Relaxed structures from a DFT study of these cases:
- the added Ru atom (originally bonded to 3 Ru) carrying 2 hfac on Ru(0001) with an adatom
- the reaction Ru(hfac)* + Hhfac(g) → Ru(hfac)2* + 0.5 H2(g) at the added Ru atom (originally bonded to 3 Ru) on Ru(0001) with an adatom
- the etch reaction Ru(s) + 2 Hhfac(g) → Ru(hfac)2(g) + H2(g) of bulk Ru (P63/mmc)
- the reaction Ru* + 2 Hhfac(g) → Ru(hfac)2(g) + H2(g) at the added Ru atom (originally bonded to 3 Ru) on Ru(0001) with an adatom
- the reaction Ru(hfac)2* → Ru(hfac)2(g) at the added Ru atom (originally bonded to 3 Ru) on Ru(0001) with an adatom
- the added Ru atom (originally bonded to 3 Ru) carrying 1 hfac on Ru(0001) with an adatom

They can include metastable forms and reference structures, such as a clean host or a free molecule. Learned potentials proposed many of the starting structures, and made any amorphous part.

A slab (C10F12H2O4Ru76, net moment 1.3 μB), relaxed in r2SCAN+rVV10 with the first 25 atoms held:
104
Lattice="13.485 0 0 6.7425 11.6784 0 0 0 25" pbc="T T F"
Ru 0 0 6
Ru 2.697 0 6
Ru 5.394 0 6
Ru 8.091 0 6
Ru 10.788 0 6
Ru 1.349 2.336 6
Ru 4.045 2.336 6
Ru 6.742 2.336 6
Ru 9.44 2.336 6
Ru 12.137 2.336 6
Ru 2.697 4.671 6
Ru 5.394 4.671 6
Ru 8.091 4.671 6
Ru 10.788 4.671 6
Ru 13.485 4.671 6
Ru 4.045 7.007 6
Ru 6.742 7.007 6
Ru 9.44 7.007 6
Ru 12.137 7.007 6
Ru 14.834 7.007 6
Ru 5.394 9.343 6
Ru 8.091 9.343 6
Ru 10.788 9.343 6
Ru 13.485 9.343 6
Ru 16.182 9.343 6
Ru 13.493 1.547 8.042
Ru 12.147 3.886 8.035
Ru 10.801 6.217 8.05
Ru 6.726 8.569 8.033
Ru 9.434 8.589 8.017
Ru 8.088 1.549 8.071
Ru 2.698 1.552 8.071
Ru 5.395 1.556 8.051
Ru 10.79 1.551 8.054
Ru 4.043 3.888 8.066
Ru 6.738 3.894 8.056
Ru 9.412 3.876 8.052
Ru 14.835 3.891 8.052
Ru 5.396 6.22 8.059
Ru 8.091 6.23 8.058
Ru 13.499 6.228 8.059
Ru 16.186 6.227 8.059
Ru 12.135 8.554 8.07
Ru 14.832 8.563 8.05
Ru 17.535 8.562 8.052
Ru 8.087 10.898 8.057
Ru 10.791 10.898 8.064
Ru 13.484 10.893 8.057
Ru 16.184 10.902 8.059
Ru 18.881 10.903 8.062
Ru 2.701 0.01 10.111
Ru 5.405 0.003 10.105
Ru 1.375 2.318 10.099
Ru 4.032 2.312 10.107
Ru 6.736 2.315 10.102
Ru 9.403 2.309 10.104
Ru 12.116 2.36 10.135
Ru 5.362 4.642 10.109
Ru 10.716 4.582 10.075
Ru 2.709 4.659 10.103
Ru 8.071 4.676 10.131
Ru 12.179 6.982 10.135
Ru 14.875 7.034 10.107
Ru 17.526 7.019 10.1
Ru 9.488 7.066 10.059
Ru 8.09 9.313 10.14
Ru 10.802 9.359 10.102
Ru 13.491 9.356 10.101
Ru 16.192 9.352 10.096
Ru 18.849 9.364 10.101
Ru 14.823 11.657 10.108
Ru 17.532 11.659 10.11
Ru 20.222 11.673 10.114
Ru 13.532 4.674 10.198
Ru 6.718 6.975 10.188
O 9.733 7.87 12.02
O 10.561 3.801 12.054
C 8.516 8.561 12.142
C 11.779 3.109 12.154
Ru 10.158 5.837 12.198
C 12.99 3.929 12.274
O 8.166 5.369 12.259
C 13.127 5.351 12.282
C 7.172 6.321 12.257
O 12.139 6.301 12.272
C 7.31 7.745 12.277
F 5.561 4.587 12.597
F 14.724 7.096 12.604
H 13.838 3.398 12.695
H 6.47 8.273 12.717
F 10.624 1.22 13.026
F 9.677 10.464 12.977
F 15.369 5.075 13.08
C 6.008 5.791 13.076
C 14.299 5.885 13.084
F 4.945 6.611 13.094
C 11.657 2.056 13.24
C 8.654 9.621 13.22
F 12.773 1.31 13.338
F 7.537 10.358 13.343
F 6.37 5.57 14.341
F 11.45 2.622 14.448
F 13.954 6.096 14.356
F 8.897 9.061 14.423

A slab (C10F12H2O4Ru76), relaxed in r2SCAN+rVV10 with the first 25 atoms held:
104
Lattice="13.485 0 0 6.7425 11.6784 0 0 0 25" pbc="T T F"
Ru 0 0 6
Ru 2.697 0 6
Ru 5.394 0 6
Ru 8.091 0 6
Ru 10.788 0 6
Ru 1.349 2.336 6
Ru 4.045 2.336 6
Ru 6.742 2.336 6
Ru 9.44 2.336 6
Ru 12.137 2.336 6
Ru 2.697 4.671 6
Ru 5.394 4.671 6
Ru 8.091 4.671 6
Ru 10.788 4.671 6
Ru 13.485 4.671 6
Ru 4.045 7.007 6
Ru 6.742 7.007 6
Ru 9.44 7.007 6
Ru 12.137 7.007 6
Ru 14.834 7.007 6
Ru 5.394 9.343 6
Ru 8.091 9.343 6
Ru 10.788 9.343 6
Ru 13.485 9.343 6
Ru 16.182 9.343 6
Ru 8.057 6.219 8.023
Ru 10.819 6.222 8.018
Ru 6.725 8.579 8.031
Ru 9.431 8.609 8.02
Ru 14.832 8.566 8.049
Ru 17.533 8.562 8.048
Ru 8.086 1.55 8.064
Ru 2.701 1.55 8.075
Ru 5.394 1.552 8.055
Ru 10.797 1.561 8.055
Ru 13.485 1.551 8.051
Ru 4.048 3.888 8.069
Ru 6.739 3.887 8.063
Ru 9.415 3.881 8.053
Ru 12.153 3.894 8.058
Ru 14.841 3.889 8.055
Ru 5.401 6.224 8.063
Ru 13.496 6.23 8.064
Ru 16.189 6.228 8.057
Ru 12.13 8.552 8.086
Ru 8.09 10.895 8.073
Ru 10.792 10.887 8.073
Ru 13.483 10.894 8.059
Ru 16.185 10.906 8.058
Ru 18.884 10.908 8.058
Ru 9.457 6.998 9.94
Ru 2.703 0.012 10.121
Ru 13.473 0.004 10.12
Ru 1.375 2.316 10.105
Ru 4.042 2.324 10.109
Ru 6.738 2.308 10.109
Ru 9.398 2.307 10.096
Ru 10.708 4.599 10.095
Ru 2.724 4.662 10.106
Ru 5.374 4.655 10.118
Ru 8.079 4.684 10.127
Ru 4.052 7.02 10.096
Ru 6.755 6.988 10.148
Ru 14.877 7.037 10.099
Ru 10.785 9.299 10.149
Ru 13.498 9.36 10.104
Ru 16.197 9.362 10.094
Ru 18.844 9.364 10.094
Ru 12.153 11.676 10.11
Ru 14.828 11.659 10.107
Ru 17.538 11.669 10.108
Ru 12.108 2.382 10.174
Ru 13.576 4.671 10.216
Ru 12.181 7.002 10.18
Ru 8.112 9.325 10.162
O 10.656 4.113 12.075
Ru 10.362 6.173 12.111
C 11.802 3.301 12.178
O 8.378 5.64 12.218
C 7.359 6.567 12.197
C 7.552 8.001 12.248
O 10.033 8.252 12.203
C 8.763 8.799 12.198
C 13.068 4.03 12.288
C 13.292 5.444 12.275
O 12.375 6.47 12.265
F 14.951 7.116 12.614
H 13.877 3.454 12.729
F 5.788 4.834 12.684
H 6.702 8.536 12.656
F 9.658 10.927 12.814
F 15.532 5.06 13.031
F 10.454 1.579 13.107
C 14.493 5.911 13.074
C 6.23 6.062 13.083
F 5.157 6.873 13.093
C 8.739 9.988 13.15
F 7.544 10.605 13.189
C 11.573 2.3 13.295
F 12.604 1.442 13.409
F 6.632 5.917 14.35
F 14.177 6.099 14.356
F 9.03 9.607 14.403
F 11.439 2.92 14.487

A slab (C10F12H2O4Ru76, net moment 1.3 μB), relaxed in r2SCAN+rVV10 with the first 25 atoms held:
104
Lattice="13.485 0 0 6.7425 11.6784 0 0 0 25" pbc="T T F"
Ru 0 0 6
Ru 2.697 0 6
Ru 5.394 0 6
Ru 8.091 0 6
Ru 10.788 0 6
Ru 1.349 2.336 6
Ru 4.045 2.336 6
Ru 6.742 2.336 6
Ru 9.44 2.336 6
Ru 12.137 2.336 6
Ru 2.697 4.671 6
Ru 5.394 4.671 6
Ru 8.091 4.671 6
Ru 10.788 4.671 6
Ru 13.485 4.671 6
Ru 4.045 7.007 6
Ru 6.742 7.007 6
Ru 9.44 7.007 6
Ru 12.137 7.007 6
Ru 14.834 7.007 6
Ru 5.394 9.343 6
Ru 8.091 9.343 6
Ru 10.788 9.343 6
Ru 13.485 9.343 6
Ru 16.182 9.343 6
Ru 13.493 1.547 8.042
Ru 12.148 3.886 8.034
Ru 10.801 6.217 8.05
Ru 6.726 8.569 8.033
Ru 9.434 8.589 8.017
Ru 8.088 1.549 8.071
Ru 2.698 1.552 8.071
Ru 5.395 1.556 8.051
Ru 10.79 1.551 8.054
Ru 4.043 3.888 8.066
Ru 6.738 3.894 8.056
Ru 9.412 3.875 8.052
Ru 14.835 3.891 8.052
Ru 5.396 6.22 8.059
Ru 8.091 6.229 8.058
Ru 13.499 6.228 8.059
Ru 16.187 6.227 8.059
Ru 12.135 8.554 8.07
Ru 14.832 8.563 8.051
Ru 17.535 8.562 8.052
Ru 8.087 10.898 8.057
Ru 10.791 10.898 8.064
Ru 13.484 10.893 8.057
Ru 16.184 10.902 8.059
Ru 18.881 10.903 8.062
Ru 2.701 0.009 10.111
Ru 5.406 0.003 10.104
Ru 1.375 2.317 10.099
Ru 4.032 2.312 10.107
Ru 6.736 2.315 10.102
Ru 9.403 2.31 10.105
Ru 12.116 2.359 10.135
Ru 5.362 4.642 10.109
Ru 10.716 4.582 10.074
Ru 2.709 4.658 10.103
Ru 8.071 4.676 10.132
Ru 12.179 6.982 10.134
Ru 14.875 7.033 10.108
Ru 17.525 7.018 10.1
Ru 9.488 7.065 10.06
Ru 8.09 9.313 10.14
Ru 10.803 9.36 10.102
Ru 13.491 9.356 10.101
Ru 16.192 9.352 10.096
Ru 18.849 9.365 10.101
Ru 14.824 11.656 10.108
Ru 17.531 11.659 10.11
Ru 20.222 11.673 10.114
Ru 13.532 4.675 10.197
Ru 6.718 6.975 10.188
O 9.731 7.867 12.021
O 10.559 3.797 12.053
C 8.516 8.56 12.143
C 11.777 3.106 12.154
Ru 10.155 5.834 12.199
C 12.988 3.926 12.275
C 13.126 5.347 12.281
O 8.163 5.369 12.26
C 7.169 6.321 12.256
O 12.137 6.297 12.272
C 7.308 7.746 12.276
F 5.558 4.588 12.597
F 14.722 7.093 12.604
H 13.836 3.394 12.695
H 6.468 8.275 12.715
F 10.623 1.214 13.023
F 9.68 10.459 12.981
F 15.368 5.071 13.077
C 6.005 5.792 13.075
C 14.298 5.881 13.083
F 4.941 6.612 13.092
C 11.655 2.052 13.239
C 8.655 9.619 13.222
F 12.771 1.307 13.339
F 7.54 10.359 13.343
F 6.365 5.573 14.341
F 11.445 2.617 14.447
F 13.954 6.09 14.355
F 8.894 9.057 14.425

A slab (C10F12H2O4Ru76, net moment 1.2 μB), relaxed in r2SCAN+rVV10 with the first 25 atoms held:
104
Lattice="13.485 0 0 6.7425 11.6784 0 0 0 25" pbc="T T F"
Ru 0 0 6
Ru 2.697 0 6
Ru 5.394 0 6
Ru 8.091 0 6
Ru 10.788 0 6
Ru 1.349 2.336 6
Ru 4.045 2.336 6
Ru 6.742 2.336 6
Ru 9.44 2.336 6
Ru 12.137 2.336 6
Ru 2.697 4.671 6
Ru 5.394 4.671 6
Ru 8.091 4.671 6
Ru 10.788 4.671 6
Ru 13.485 4.671 6
Ru 4.045 7.007 6
Ru 6.742 7.007 6
Ru 9.44 7.007 6
Ru 12.137 7.007 6
Ru 14.834 7.007 6
Ru 5.394 9.343 6
Ru 8.091 9.343 6
Ru 10.788 9.343 6
Ru 13.485 9.343 6
Ru 16.182 9.343 6
Ru 8.095 1.54 8.033
Ru 6.723 3.875 8.017
Ru 8.095 6.245 8.05
Ru 9.44 8.577 8.035
Ru 10.793 10.912 8.042
Ru 2.701 1.561 8.071
Ru 5.398 1.554 8.057
Ru 10.794 1.563 8.059
Ru 13.491 1.557 8.066
Ru 4.046 3.897 8.064
Ru 9.439 3.892 8.058
Ru 12.138 3.889 8.057
Ru 14.834 3.894 8.051
Ru 5.404 6.232 8.07
Ru 10.816 6.214 8.052
Ru 13.494 6.23 8.071
Ru 16.188 6.231 8.057
Ru 6.736 8.576 8.059
Ru 12.14 8.568 8.054
Ru 14.831 8.565 8.059
Ru 17.532 8.563 8.05
Ru 8.092 10.902 8.052
Ru 13.481 10.9 8.061
Ru 16.182 10.905 8.052
Ru 18.878 10.905 8.059
Ru 2.7 0.032 10.099
Ru 13.49 0.017 10.103
Ru 1.375 2.336 10.107
Ru 4.035 2.334 10.111
Ru 6.768 2.349 10.14
Ru 12.178 2.322 10.109
Ru 5.373 4.676 10.102
Ru 8.016 4.683 10.058
Ru 10.793 4.652 10.132
Ru 13.506 4.676 10.103
Ru 16.174 4.68 10.105
Ru 9.554 6.989 10.076
Ru 12.179 6.988 10.105
Ru 14.857 7.01 10.108
Ru 17.516 7.005 10.101
Ru 6.744 7.057 10.135
Ru 10.778 9.313 10.135
Ru 16.169 9.347 10.096
Ru 13.501 9.353 10.11
Ru 18.835 9.366 10.107
Ru 14.829 11.641 10.101
Ru 12.144 11.677 10.114
Ru 17.523 11.668 10.1
Ru 9.479 2.33 10.188
Ru 8.064 9.383 10.199
O 7.194 4.494 12.019
C 7.205 3.095 12.142
O 10.304 7.246 12.053
Ru 8.742 5.878 12.197
C 10.295 8.647 12.154
C 8.514 2.458 12.277
C 9.817 3.05 12.257
O 10.144 4.387 12.258
O 7.35 7.363 12.271
C 7.679 8.695 12.28
C 8.979 9.285 12.275
F 12.124 2.523 12.598
F 5.369 9.205 12.603
H 8.477 1.466 12.716
H 9.016 10.285 12.698
F 4.976 3.147 12.975
F 12.508 8.588 13.026
F 10.68 0.977 13.095
C 10.857 2.307 13.076
C 6.631 9.442 13.082
F 6.797 10.774 13.079
C 6.218 2.684 13.22
C 11.268 9.067 13.24
F 6.138 1.348 13.343
F 11.359 10.405 13.337
F 10.867 2.731 14.342
F 6.58 3.176 14.423
F 10.881 8.605 14.448
F 6.621 9.038 14.354

A molecule (C10F12H2O4Ru, net moment 2 μB), relaxed in r2SCAN+rVV10:
29
C10F12H2O4Ru
Ru 0.005 0.006 0.003
O -1.55 1.188 0.196
C -2.278 1.336 1.231
C -3.41 2.338 1.016
F -2.912 3.543 0.715
F -4.179 2.467 2.105
F -4.19 1.947 0.002
C -2.127 0.701 2.457
C -1.107 -0.214 2.687
C -0.97 -0.889 4.05
F -1.923 -0.494 4.903
F 0.219 -0.598 4.593
F -1.052 -2.218 3.921
O -0.213 -0.588 1.861
H -2.82 0.924 3.252
O 0.219 0.595 -1.858
C 1.108 0.214 -2.686
C 0.967 0.885 -4.051
F -0.228 0.605 -4.585
F 1.911 0.479 -4.91
F 1.063 2.214 -3.927
C 2.125 -0.704 -2.459
C 2.281 -1.332 -1.229
C 3.41 -2.339 -1.017
F 4.217 -1.93 -0.03
F 4.153 -2.5 -2.12
F 2.91 -3.532 -0.675
O 1.564 -1.171 -0.189
H 2.811 -0.935 -3.257

A molecule (C10F12H2O4Ru), relaxed in r2SCAN+rVV10:
29
C10F12H2O4Ru
Ru 0.359 -0.209 1.348
O 1.377 -0.431 -0.278
C 1.98 0.555 -0.839
C 2.607 0.127 -2.164
F 1.659 -0.288 -3.014
F 3.46 -0.887 -1.973
F 3.278 1.126 -2.75
C 2.115 1.86 -0.4
C 1.581 2.338 0.801
C 1.852 3.779 1.229
F 2.595 3.796 2.347
F 2.508 4.473 0.29
F 0.706 4.417 1.49
O 0.882 1.692 1.634
H 2.671 2.544 -1.019
O -1.301 0.387 0.563
C -2.173 -0.442 0.114
C -3.331 0.294 -0.556
F -3.891 1.163 0.295
F -4.285 -0.544 -0.979
F -2.89 0.985 -1.616
C -2.175 -1.825 0.172
C -1.162 -2.581 0.769
C -1.299 -4.101 0.847
F -2.37 -4.549 0.179
F -1.423 -4.487 2.127
F -0.216 -4.699 0.342
O -0.1 -2.147 1.301
H -3.013 -2.345 -0.262

A molecule (C10F12H2O4Ru, net moment 4 μB), relaxed in r2SCAN+rVV10:
29
C10F12H2O4Ru
Ru 0.021 -0.082 0.07
O -0.231 1.831 0.902
C -1.089 2.22 1.744
C -0.952 3.706 2.1
F -1.865 4.107 2.994
F 0.261 3.946 2.612
F -1.093 4.457 1
C -2.095 1.465 2.343
C -2.279 0.113 2.064
C -3.417 -0.649 2.754
F -4.28 -1.109 1.839
F -4.098 0.116 3.617
F -2.929 -1.698 3.427
O -1.605 -0.611 1.275
H -2.756 1.944 3.046
O -0.002 -0.373 -2.012
C 0.878 -0.906 -2.745
C 0.495 -0.925 -4.231
F -0.61 -1.662 -4.407
F 0.237 0.316 -4.658
F 1.461 -1.437 -5.004
C 2.097 -1.453 -2.348
C 2.506 -1.476 -1.017
C 3.864 -2.091 -0.658
F 4.518 -2.556 -1.731
F 4.641 -1.176 -0.065
F 3.697 -3.108 0.197
O 1.879 -1.038 -0.01
H 2.747 -1.871 -3.099
